Relaxed point defects in V3MgAl8O16 (P1)

Each is one defect in a periodic cell, named by the atoms that it adds and removes. Nearby atoms may have rearranged, and its site needn't be the most stable one. Unless it was free, the lattice is the bulk crystal's, which may come from another functional.

One V vacancy (Al32Mg4O64V11, net moment 1 μB), relaxed in r2SCAN+U:
111
Lattice="-5.7721 5.6656 7.9727 -5.8338 -5.6759 -8.0094 5.7616 -17.1465 -7.8735" pbc="T T T"
O -1.639 -19.942 -12.011
O -1.637 -17.127 -12.018
Al -2.979 -18.549 -11.875
V -0.047 -18.529 -11.83
Al -1.544 -15.631 -10.983
O -0.02 -15.563 -10.072
O -2.96 -12.915 -10.005
V 1.344 -17.14 -9.872
O -2.965 -15.617 -9.825
Al -1.533 -12.917 -8.925
V -0.029 -15.769 -7.98
O -4.276 -14.34 -7.992
O 1.512 -14.303 -7.972
Al -2.947 -10.009 -7.956
O -4.267 -8.593 -8.025
Al -2.934 -15.749 -7.915
Al 2.865 -15.744 -7.896
O -1.575 -11.419 -7.909
O -1.595 -14.345 -7.842
O -4.242 -11.381 -7.838
Al -4.369 -12.88 -6.909
Al 1.428 -12.85 -6.889
Al -4.352 -7.13 -6.934
O -2.77 -15.73 -6.064
O -2.766 -9.994 -6.11
O 3.028 -15.728 -6.035
O -5.978 -12.89 -6.026
O -0.182 -12.878 -6.003
O -6.06 -10.014 -5.965
O -0.262 -10.004 -6.039
Al -1.501 -8.588 -5.975
O -5.963 -7.158 -6.005
O -6.066 -4.275 -6.017
Al -1.49 -14.341 -5.931
Al 4.31 -14.334 -5.911
O -2.833 -12.9 -5.868
Al -1.518 -11.421 -5.948
O -2.81 -7.165 -5.927
O 2.966 -12.893 -5.842
Mg 1.421 -10.008 -4.972
Mg -4.377 -4.269 -5.022
Mg -4.381 -9.995 -4.943
O -7.345 -8.479 -4.092
O -1.606 -8.531 -4.094
O -4.33 -5.92 -4.084
O -7.369 -5.734 -4.07
O -1.633 -5.718 -4.074
O -1.617 -14.26 -4.033
O -1.6 -11.451 -4.04
Al -2.953 -12.89 -3.875
O -4.224 -11.603 -3.942
O 1.571 -11.588 -3.921
Al -2.956 -7.093 -3.855
V -0.018 -7.116 -3.897
V -0.021 -12.855 -3.844
O 1.566 -8.466 -3.783
O -4.281 -8.423 -3.783
V -5.767 -7.053 -3.849
O -4.254 -2.743 -3.838
Al -1.548 -9.962 -2.985
Al -7.328 -4.23 -3.028
Al -1.557 -4.225 -3.021
O -0.003 -9.905 -2.088
O 0.003 -4.162 -2.137
O -8.707 -1.514 -2.066
O -2.912 -1.494 -2.061
O -2.877 -7.295 -2.017
O -5.855 -4.164 -2.017
Al -4.353 -2.95 -2.018
V 1.381 -11.469 -1.879
Al 1.424 -8.598 -1.94
Al -4.352 -8.493 -1.921
O -5.83 -7.296 -1.914
V 1.375 -5.729 -1.932
O -8.752 -4.216 -1.885
O -2.912 -4.17 -1.867
O -5.751 -1.581 -1.852
O -2.946 -9.959 -1.819
O 0.035 -7.305 -1.784
Al -7.279 -1.516 -0.976
Al -1.506 -1.507 -0.959
Al -1.514 -7.25 -0.917
V -5.777 -4.434 -0.092
V -0.003 -10.1 0.017
Al -2.913 -4.386 -0.026
V -0.003 -4.36 -0.033
O -4.282 -2.971 -0.041
O -7.364 -0.026 0.031
O -1.587 -5.766 0.103
O -7.313 -2.996 0.079
O -1.561 -2.933 0.117
O -10.019 0.026 0.094
O -4.207 0.028 0.108
O -1.558 -0.024 0.065
O -1.572 -8.688 0.163
O -4.31 -5.645 0.214
Al -4.33 -1.479 1.024
O -2.727 -4.319 1.876
O -5.937 -1.483 1.914
Al -1.47 -5.737 2.039
Al -1.458 -2.934 1.999
Al -7.272 -0.009 1.97
Al -1.47 0.004 1.989
O -6.033 1.394 1.975
O -2.795 -1.49 2.084
Mg -4.352 1.41 2.981
O -4.185 -0.185 4.003
Al -2.917 -1.471 4.05
O -4.208 2.953 4.159
Al -4.347 2.813 5.991
O -5.736 4.107 6.143
